Relaxed structures from a DFT study of Al on Ga's site at the threading edge (a-type) dislocation in GaN (P63mc)

They can include metastable forms and reference structures, such as a clean host or a free molecule. Learned potentials proposed many of the starting structures, and made any amorphous part.

The defect in the dipole's cell (AlGa339N340, charge +2), relaxed in r2SCAN:
680
Lattice="27.1075 0 -0.0001 1.6682 27.6389 -0.0003 0 0 10.3674" pbc="T T T"
Ga 19.481 0.198 0
Ga 22.839 0.235 -0.001
Ga 16.12 0.288 0
Ga 12.718 0.481 0
Ga 5.941 0.688 -0.001
Ga 9.314 0.662 0
Ga 7.633 3.446 0
Ga 13.755 17.239 -0.001
Ga 10.707 17.384 -0.001
Ga 12.346 20.107 -0.001
Ga 21.128 22.337 0.043
Ga 24.715 22.533 0.003
Ga 17.568 22.571 0.004
Ga 19.437 25.14 0.005
Ga 22.846 25.114 0.005
Ga 16.011 25.347 0.002
Ga 26.276 25.283 0.001
Ga 2.573 25.458 -0.001
Ga 12.624 25.532 -0.001
Ga 21.173 19.191 0.094
N 18.02 8.426 1.946
N 21.159 8.38 1.945
N 24.302 8.43 1.945
N 14.92 8.563 1.945
N 27.413 8.574 1.944
N 3.329 8.799 1.936
N 11.902 8.779 1.939
N 6.14 9.197 1.892
N 9.089 9.177 1.895
N 19.625 11.173 1.937
N 22.695 11.171 1.937
N 16.583 11.306 1.939
N 25.743 11.305 1.938
N 1.63 11.537 1.938
N 13.593 11.531 1.94
N 4.564 11.832 1.925
N 10.663 11.82 1.927
N 7.618 11.947 1.923
N 21.16 13.916 1.927
N 18.146 14.03 1.932
N 24.176 14.022 1.931
N 15.178 14.288 1.939
N 27.148 14.282 1.938
N 3.019 14.527 1.935
N 12.203 14.525 1.936
N 6.071 14.665 1.934
N 9.159 14.664 1.934
N 19.681 16.713 1.918
N 22.641 16.7 1.903
N 16.762 17.039 1.938
N 25.559 17.02 1.937
N 1.448 17.246 1.939
N 13.768 17.257 1.94
N 4.509 17.388 1.94
N 7.614 17.437 1.94
N 10.714 17.393 1.94
N 21.17 19.482 1.893
N 18.456 19.78 1.931
N 23.863 19.754 1.917
N 26.866 19.949 1.939
N 15.448 19.975 1.941
N 2.868 20.087 1.943
N 12.347 20.107 1.945
N 6.027 20.166 1.945
N 9.197 20.174 1.946
N 19.481 0.172 1.967
N 22.836 0.205 1.965
N 16.124 0.259 1.967
N 26.233 0.344 1.962
N 12.723 0.449 1.967
N 2.536 0.517 1.963
N 9.316 0.642 1.97
N 5.941 0.667 1.97
N 17.839 2.92 1.961
N 21.153 2.891 1.959
N 24.484 2.949 1.959
N 14.497 3.035 1.963
N 0.751 3.084 1.961
N 11.095 3.234 1.969
N 4.17 3.271 1.967
N 7.634 3.442 1.982
N 19.527 5.626 1.954
N 22.789 5.633 1.954
N 16.261 5.698 1.957
N 26.072 5.717 1.956
N 12.957 5.849 1.964
N 2.292 5.877 1.962
N 9.553 6.122 1.976
N 5.709 6.15 1.975
N 21.134 22.318 2.004
N 17.573 22.538 1.969
N 24.713 22.5 1.968
N 14.195 22.744 1.959
N 28.11 22.695 1.957
N 4.324 22.831 1.955
N 7.613 22.891 1.955
N 10.894 22.862 1.956
N 19.442 25.111 1.976
N 22.842 25.086 1.975
N 26.272 25.246 1.965
N 16.017 25.313 1.967
N 2.57 25.423 1.96
N 12.628 25.505 1.964
N 5.941 25.561 1.961
N 9.282 25.594 1.963
Ga 19.491 2.024 2.59
Ga 16.149 2.109 2.591
Ga 22.827 2.053 2.59
Ga 26.197 2.181 2.591
Ga 12.761 2.294 2.594
Ga 2.493 2.354 2.594
Ga 5.925 2.523 2.598
Ga 9.336 2.499 2.598
Ga 21.158 4.732 2.589
Ga 17.879 4.761 2.59
Ga 24.446 4.787 2.589
Ga 0.661 4.916 2.591
Ga 14.578 4.874 2.591
Ga 4.054 5.102 2.597
Ga 11.204 5.069 2.598
Ga 7.643 5.3 2.636
Ga 16.426 7.534 2.591
Ga 19.576 7.463 2.59
Ga 22.744 7.469 2.59
Ga 25.903 7.551 2.59
Ga 1.906 7.695 2.591
Ga 13.326 7.673 2.592
Ga 4.915 7.899 2.589
Ga 10.316 7.879 2.591
Ga 21.16 10.209 2.59
Ga 18.067 10.258 2.591
Ga 24.256 10.261 2.59
Ga 15.018 10.403 2.591
Ga 27.311 10.411 2.59
Ga 3.199 10.64 2.589
Ga 12.028 10.625 2.59
Ga 6.115 10.99 2.592
Ga 9.112 10.976 2.593
Ga 19.623 12.989 2.589
Ga 22.696 12.987 2.589
Ga 16.589 13.136 2.589
Ga 25.735 13.134 2.589
Ga 1.608 13.381 2.587
Ga 13.614 13.378 2.588
Ga 4.58 13.648 2.591
Ga 10.645 13.639 2.591
Ga 7.615 13.752 2.591
Ga 21.16 15.71 2.587
Ga 18.128 15.843 2.587
Ga 24.189 15.832 2.586
Ga 15.19 16.133 2.588
Ga 27.135 16.123 2.587
Ga 3.02 16.356 2.589
Ga 12.201 16.357 2.59
Ga 6.074 16.487 2.59
Ga 9.153 16.487 2.59
Ga 19.721 18.506 2.579
Ga 22.602 18.482 2.574
Ga 16.867 18.878 2.592
Ga 25.448 18.855 2.589
Ga 1.362 19.08 2.589
Ga 13.85 19.093 2.59
Ga 4.47 19.219 2.588
Ga 10.752 19.225 2.589
Ga 7.613 19.268 2.588
Ga 19.223 21.52 2.583
Ga 23.059 21.482 2.582
Ga 15.808 21.789 2.584
Ga 26.488 21.757 2.583
Ga 2.705 21.914 2.585
Ga 12.506 21.937 2.586
Ga 5.984 21.999 2.586
Ga 9.243 22.007 2.587
Ga 21.139 24.193 2.592
Ga 24.601 24.338 2.589
Ga 17.679 24.381 2.589
Ga 28.02 24.526 2.588
Ga 14.276 24.582 2.589
Ga 4.285 24.666 2.588
Ga 7.617 24.728 2.589
Ga 10.933 24.701 2.589
Ga 19.458 26.977 2.591
Ga 22.83 26.951 2.591
Ga 26.232 27.088 2.59
Ga 16.055 27.16 2.591
Ga 2.533 27.258 2.591
Ga 5.931 27.404 2.591
Ga 9.291 27.441 2.592
Ga 12.653 27.352 2.592
Ga 7.609 8.443 2.717
N 21.159 4.75 4.547
N 17.879 4.778 4.548
N 24.447 4.809 4.546
N 0.66 4.944 4.549
N 16.429 7.534 4.537
N 19.577 7.467 4.537
N 22.744 7.475 4.537
N 25.901 7.553 4.535
N 1.899 7.69 4.531
N 13.332 7.665 4.533
N 4.899 7.884 4.521
N 10.329 7.862 4.524
N 7.607 8.158 4.513
N 18.061 10.249 4.532
N 21.16 10.205 4.531
N 24.262 10.254 4.531
N 15.007 10.385 4.532
N 27.322 10.396 4.531
N 3.212 10.62 4.529
N 12.014 10.603 4.531
N 6.132 10.945 4.509
N 9.094 10.929 4.511
N 19.616 12.98 4.526
N 22.702 12.978 4.525
N 16.572 13.117 4.527
N 25.751 13.116 4.527
N 1.625 13.358 4.53
N 13.597 13.353 4.531
N 4.596 13.622 4.523
N 10.628 13.611 4.524
N 7.614 13.728 4.521
N 21.161 15.7 4.515
N 18.111 15.822 4.516
N 24.204 15.814 4.518
N 15.181 16.111 4.531
N 27.143 16.103 4.529
N 3.03 16.337 4.53
N 12.191 16.336 4.531
N 6.078 16.471 4.529
N 9.149 16.47 4.53
N 22.63 18.447 4.473
N 19.689 18.467 4.483
N 25.441 18.841 4.526
N 16.874 18.862 4.53
N 1.358 19.066 4.535
N 13.854 19.078 4.537
N 4.47 19.211 4.537
N 10.753 19.216 4.537
N 7.614 19.262 4.537
N 2.699 21.923 4.548
N 12.512 21.943 4.549
N 5.983 22.008 4.546
N 9.246 22.015 4.546
N 19.49 2.046 4.555
N 16.145 2.135 4.556
N 22.829 2.078 4.553
N 26.2 2.215 4.552
N 12.755 2.328 4.559
N 2.498 2.392 4.557
N 9.331 2.528 4.569
N 5.928 2.553 4.568
N 14.578 4.896 4.551
N 4.056 5.137 4.56
N 11.2 5.102 4.562
N 7.637 5.321 4.596
N 19.218 21.52 4.568
N 23.064 21.484 4.569
N 15.816 21.792 4.555
N 26.479 21.762 4.554
N 21.137 24.195 4.574
N 17.677 24.407 4.56
N 24.6 24.366 4.559
N 14.275 24.606 4.555
N 28.019 24.555 4.552
N 4.286 24.691 4.551
N 7.618 24.749 4.551
N 10.933 24.721 4.552
N 19.456 26.998 4.562
N 22.83 26.971 4.561
N 26.234 27.121 4.555
N 16.049 27.192 4.558
N 2.537 27.295 4.554
N 5.935 27.435 4.557
N 12.648 27.382 4.559
N 9.29 27.467 4.558
Ga 19.481 0.198 5.184
Ga 22.839 0.235 5.183
Ga 16.12 0.288 5.184
Ga 26.236 0.38 5.183
Ga 12.718 0.481 5.184
Ga 2.538 0.551 5.183
Ga 5.941 0.688 5.183
Ga 9.314 0.662 5.183
Ga 17.839 2.94 5.181
Ga 21.155 2.912 5.18
Ga 24.485 2.974 5.18
Ga 0.75 3.113 5.18
Ga 14.497 3.058 5.181
Ga 4.169 3.3 5.181
Ga 11.093 3.26 5.181
Ga 7.633 3.446 5.184
Ga 19.529 5.634 5.178
Ga 22.788 5.642 5.178
Ga 16.267 5.704 5.178
Ga 26.066 5.727 5.176
Ga 2.282 5.883 5.174
Ga 12.965 5.852 5.175
Ga 9.55 6.127 5.174
Ga 5.712 6.158 5.173
Ga 18.023 8.417 5.18
Ga 21.159 8.375 5.18
Ga 24.301 8.423 5.179
Ga 14.926 8.548 5.181
Ga 27.407 8.561 5.18
Ga 3.318 8.782 5.181
Ga 11.911 8.76 5.182
Ga 9.06 9.134 5.171
Ga 6.167 9.154 5.169
Ga 19.621 11.157 5.182
Ga 22.699 11.156 5.181
Ga 16.574 11.285 5.182
Ga 25.751 11.287 5.181
Ga 1.637 11.517 5.179
Ga 13.585 11.509 5.18
Ga 4.58 11.811 5.178
Ga 10.647 11.798 5.179
Ga 7.617 11.932 5.179
Ga 21.16 13.894 5.183
Ga 18.129 14.003 5.183
Ga 24.191 13.997 5.182
Ga 15.16 14.264 5.18
Ga 27.165 14.259 5.179
Ga 3.036 14.508 5.181
Ga 12.185 14.505 5.181
Ga 6.077 14.655 5.181
Ga 9.151 14.653 5.182
Ga 19.662 16.667 5.183
Ga 22.658 16.662 5.196
Ga 16.746 17.017 5.182
Ga 25.575 17 5.18
Ga 1.46 17.229 5.183
Ga 13.756 17.239 5.183
Ga 4.516 17.381 5.183
Ga 7.613 17.433 5.182
Ga 10.707 17.384 5.183
Ga 23.857 19.734 5.191
Ga 18.46 19.763 5.185
Ga 26.865 19.944 5.183
Ga 15.448 19.968 5.184
Ga 2.868 20.09 5.182
Ga 12.347 20.107 5.183
Ga 6.027 20.172 5.182
Ga 9.197 20.178 5.182
Ga 21.126 22.337 5.229
Ga 24.716 22.534 5.189
Ga 17.567 22.572 5.19
Ga 28.109 22.723 5.183
Ga 14.194 22.767 5.183
Ga 4.325 22.853 5.181
Ga 7.614 22.908 5.181
Ga 10.894 22.88 5.182
Ga 19.436 25.14 5.19
Ga 22.846 25.114 5.19
Ga 16.01 25.347 5.186
Ga 26.277 25.284 5.186
Ga 2.573 25.458 5.183
Ga 12.624 25.532 5.183
Ga 5.944 25.586 5.182
Ga 9.281 25.616 5.182
Ga 21.167 19.196 5.321
N 22.835 0.204 7.149
N 26.232 0.343 7.146
N 2.535 0.517 7.147
N 17.839 2.92 7.144
N 21.153 2.891 7.143
N 24.484 2.949 7.143
N 14.497 3.035 7.147
N 0.751 3.084 7.145
N 19.527 5.626 7.138
N 22.789 5.633 7.138
N 16.261 5.699 7.141
N 26.072 5.717 7.14
N 12.957 5.849 7.147
N 2.292 5.877 7.146
N 18.021 8.427 7.129
N 21.159 8.381 7.129
N 24.302 8.431 7.129
N 14.92 8.563 7.129
N 27.412 8.575 7.128
N 3.33 8.798 7.12
N 11.901 8.779 7.123
N 6.14 9.197 7.076
N 9.089 9.177 7.079
N 19.626 11.176 7.121
N 22.695 11.175 7.121
N 16.582 11.305 7.123
N 25.742 11.308 7.122
N 1.63 11.536 7.122
N 13.593 11.53 7.123
N 4.564 11.832 7.109
N 10.663 11.82 7.11
N 7.618 11.947 7.107
N 21.162 13.927 7.112
N 18.144 14.029 7.115
N 24.174 14.03 7.114
N 15.177 14.288 7.123
N 27.149 14.281 7.121
N 3.02 14.526 7.119
N 12.202 14.525 7.12
N 6.071 14.664 7.117
N 9.158 14.664 7.118
N 19.673 16.709 7.099
N 22.644 16.753 7.117
N 16.758 17.039 7.123
N 25.568 17.017 7.118
N 1.452 17.245 7.123
N 13.765 17.257 7.124
N 4.511 17.388 7.123
N 7.614 17.437 7.124
N 10.713 17.393 7.124
N 21.19 19.436 7.114
N 23.861 19.714 7.121
N 18.438 19.777 7.116
N 26.875 19.948 7.122
N 15.436 19.976 7.124
N 2.872 20.087 7.127
N 12.343 20.108 7.128
N 6.028 20.167 7.129
N 9.196 20.174 7.129
N 14.193 22.746 7.143
N 28.11 22.695 7.141
N 4.325 22.831 7.138
N 7.613 22.891 7.138
N 10.893 22.863 7.14
N 26.271 25.244 7.149
N 2.57 25.423 7.144
N 12.627 25.506 7.147
N 5.941 25.561 7.145
N 9.282 25.594 7.146
N 19.482 0.172 7.15
N 16.125 0.258 7.151
N 12.723 0.449 7.15
N 9.316 0.642 7.154
N 5.941 0.667 7.153
N 11.095 3.234 7.153
N 4.17 3.271 7.151
N 7.634 3.442 7.166
N 9.553 6.122 7.16
N 5.709 6.15 7.159
N 21.131 22.307 7.187
N 17.569 22.54 7.154
N 24.712 22.493 7.152
N 19.442 25.109 7.16
N 22.842 25.083 7.159
N 16.016 25.313 7.151
Al 22.602 18.513 7.746
Ga 19.491 2.024 7.774
Ga 16.149 2.109 7.775
Ga 22.827 2.052 7.774
Ga 26.197 2.181 7.775
Ga 12.762 2.294 7.778
Ga 2.493 2.354 7.778
Ga 5.925 2.523 7.782
Ga 9.336 2.499 7.782
Ga 21.158 4.732 7.773
Ga 17.879 4.761 7.773
Ga 24.446 4.787 7.773
Ga 0.661 4.916 7.774
Ga 14.578 4.874 7.775
Ga 4.054 5.103 7.78
Ga 11.204 5.069 7.781
Ga 7.643 5.3 7.82
Ga 16.427 7.535 7.775
Ga 19.576 7.464 7.774
Ga 22.744 7.47 7.773
Ga 25.902 7.551 7.774
Ga 1.906 7.696 7.774
Ga 13.326 7.672 7.775
Ga 4.915 7.899 7.773
Ga 10.316 7.878 7.774
Ga 21.16 10.211 7.773
Ga 18.068 10.26 7.774
Ga 24.255 10.263 7.774
Ga 15.018 10.402 7.775
Ga 27.31 10.413 7.774
Ga 3.198 10.64 7.772
Ga 12.028 10.625 7.773
Ga 6.115 10.99 7.776
Ga 9.112 10.976 7.776
Ga 19.626 12.996 7.772
Ga 22.695 12.993 7.772
Ga 16.588 13.136 7.773
Ga 25.733 13.139 7.772
Ga 1.608 13.38 7.771
Ga 13.614 13.378 7.772
Ga 4.58 13.648 7.774
Ga 10.645 13.639 7.775
Ga 7.615 13.752 7.775
Ga 21.165 15.729 7.764
Ga 18.126 15.843 7.769
Ga 24.185 15.845 7.766
Ga 15.188 16.133 7.771
Ga 27.137 16.122 7.771
Ga 3.022 16.356 7.773
Ga 12.199 16.357 7.773
Ga 6.074 16.487 7.774
Ga 9.152 16.487 7.774
Ga 19.712 18.509 7.755
Ga 16.86 18.884 7.772
Ga 25.456 18.855 7.77
Ga 1.365 19.08 7.772
Ga 13.845 19.094 7.773
Ga 4.472 19.219 7.771
Ga 10.75 19.225 7.772
Ga 7.613 19.268 7.772
Ga 19.217 21.509 7.763
Ga 23.063 21.458 7.76
Ga 15.805 21.787 7.766
Ga 26.489 21.752 7.765
Ga 2.705 21.913 7.768
Ga 12.505 21.937 7.769
Ga 5.984 21.999 7.77
Ga 9.243 22.007 7.77
Ga 21.139 24.185 7.774
Ga 24.599 24.332 7.772
Ga 17.679 24.38 7.773
Ga 28.019 24.525 7.772
Ga 14.275 24.583 7.773
Ga 4.285 24.666 7.772
Ga 7.616 24.729 7.772
Ga 10.933 24.701 7.773
Ga 22.83 26.949 7.774
Ga 19.459 26.976 7.775
Ga 26.231 27.086 7.774
Ga 16.055 27.16 7.775
Ga 2.533 27.258 7.774
Ga 5.931 27.404 7.775
Ga 9.29 27.441 7.775
Ga 12.653 27.353 7.775
Ga 7.609 8.442 7.901
N 22.633 18.447 9.61
N 19.49 2.046 9.738
N 16.145 2.135 9.739
N 22.829 2.078 9.737
N 26.2 2.215 9.736
N 12.755 2.328 9.743
N 2.498 2.392 9.741
N 21.159 4.75 9.73
N 17.879 4.778 9.732
N 24.447 4.809 9.73
N 0.66 4.944 9.733
N 14.578 4.896 9.735
N 4.056 5.137 9.744
N 11.2 5.102 9.746
N 16.429 7.534 9.72
N 19.577 7.467 9.721
N 22.744 7.475 9.72
N 25.901 7.553 9.719
N 1.899 7.69 9.714
N 13.332 7.665 9.716
N 4.899 7.884 9.705
N 10.329 7.862 9.708
N 7.607 8.158 9.697
N 18.06 10.249 9.716
N 21.16 10.205 9.715
N 24.262 10.254 9.715
N 15.007 10.384 9.716
N 27.322 10.395 9.715
N 3.213 10.62 9.713
N 12.014 10.603 9.714
N 6.132 10.945 9.693
N 9.094 10.929 9.695
N 19.616 12.98 9.709
N 22.702 12.979 9.708
N 16.571 13.116 9.711
N 25.752 13.116 9.71
N 1.625 13.358 9.714
N 13.596 13.353 9.715
N 4.596 13.621 9.707
N 10.628 13.611 9.708
N 7.614 13.728 9.704
N 21.156 15.697 9.694
N 18.108 15.82 9.702
N 24.21 15.811 9.698
N 15.18 16.111 9.715
N 27.145 16.102 9.714
N 3.031 16.337 9.714
N 12.19 16.336 9.715
N 6.078 16.471 9.713
N 9.148 16.47 9.714
N 19.676 18.461 9.669
N 25.447 18.838 9.713
N 16.87 18.864 9.715
N 1.36 19.067 9.72
N 13.852 19.078 9.721
N 4.47 19.211 9.721
N 10.752 19.216 9.721
N 7.614 19.262 9.721
N 23.062 21.486 9.747
N 15.815 21.792 9.739
N 26.479 21.761 9.737
N 2.699 21.923 9.732
N 12.512 21.943 9.733
N 5.983 22.009 9.729
N 9.246 22.015 9.73
N 17.677 24.407 9.744
N 24.6 24.366 9.742
N 14.275 24.606 9.739
N 28.019 24.555 9.736
N 4.286 24.691 9.735
N 7.618 24.749 9.735
N 10.933 24.721 9.736
N 19.456 26.997 9.745
N 22.83 26.971 9.745
N 26.234 27.121 9.739
N 16.049 27.192 9.742
N 2.537 27.295 9.738
N 5.935 27.435 9.741
N 12.648 27.382 9.743
N 9.29 27.467 9.742
N 9.331 2.528 9.752
N 5.928 2.553 9.752
N 7.637 5.321 9.779
N 19.218 21.518 9.751
N 21.137 24.194 9.757
Ga 22.658 16.663 10.349
Ga 23.853 19.732 10.347
Ga 26.236 0.38 10.366
Ga 2.538 0.551 10.366
Ga 17.839 2.94 10.364
Ga 21.155 2.912 10.364
Ga 24.485 2.974 10.363
Ga 0.75 3.113 10.364
Ga 14.497 3.058 10.365
Ga 4.169 3.3 10.364
Ga 11.093 3.26 10.365
Ga 19.529 5.634 10.362
Ga 22.788 5.642 10.361
Ga 16.267 5.704 10.361
Ga 26.066 5.727 10.36
Ga 2.282 5.883 10.357
Ga 12.965 5.852 10.359
Ga 9.55 6.127 10.358
Ga 5.712 6.158 10.357
Ga 18.023 8.417 10.364
Ga 21.159 8.375 10.363
Ga 24.301 8.423 10.363
Ga 14.926 8.547 10.365
Ga 27.407 8.56 10.364
Ga 3.319 8.782 10.364
Ga 11.911 8.76 10.366
Ga 9.06 9.134 10.354
Ga 6.167 9.154 10.353
Ga 19.621 11.157 10.365
Ga 22.699 11.156 10.364
Ga 16.573 11.284 10.365
Ga 25.751 11.286 10.364
Ga 1.637 11.516 10.363
Ga 13.585 11.509 10.364
Ga 4.58 11.811 10.362
Ga 10.647 11.798 10.363
Ga 7.617 11.932 10.363
Ga 21.159 13.894 10.364
Ga 18.128 14.002 10.365
Ga 24.192 13.997 10.365
Ga 15.16 14.264 10.363
Ga 27.165 14.258 10.362
Ga 3.036 14.508 10.364
Ga 12.185 14.505 10.365
Ga 6.077 14.655 10.365
Ga 9.151 14.653 10.365
Ga 19.66 16.664 10.365
Ga 16.745 17.017 10.363
Ga 25.576 16.998 10.363
Ga 1.461 17.23 10.366
Ga 4.517 17.381 10.366
Ga 7.613 17.433 10.366
Ga 18.459 19.762 10.362
Ga 26.865 19.944 10.365
Ga 15.447 19.969 10.366
Ga 2.869 20.09 10.365
Ga 6.028 20.172 10.365
Ga 9.197 20.179 10.366
Ga 28.109 22.723 10.365
Ga 14.194 22.767 10.366
Ga 4.325 22.853 10.364
Ga 7.614 22.909 10.364
Ga 10.894 22.88 10.365
Ga 5.944 25.586 10.365
Ga 9.281 25.616 10.366
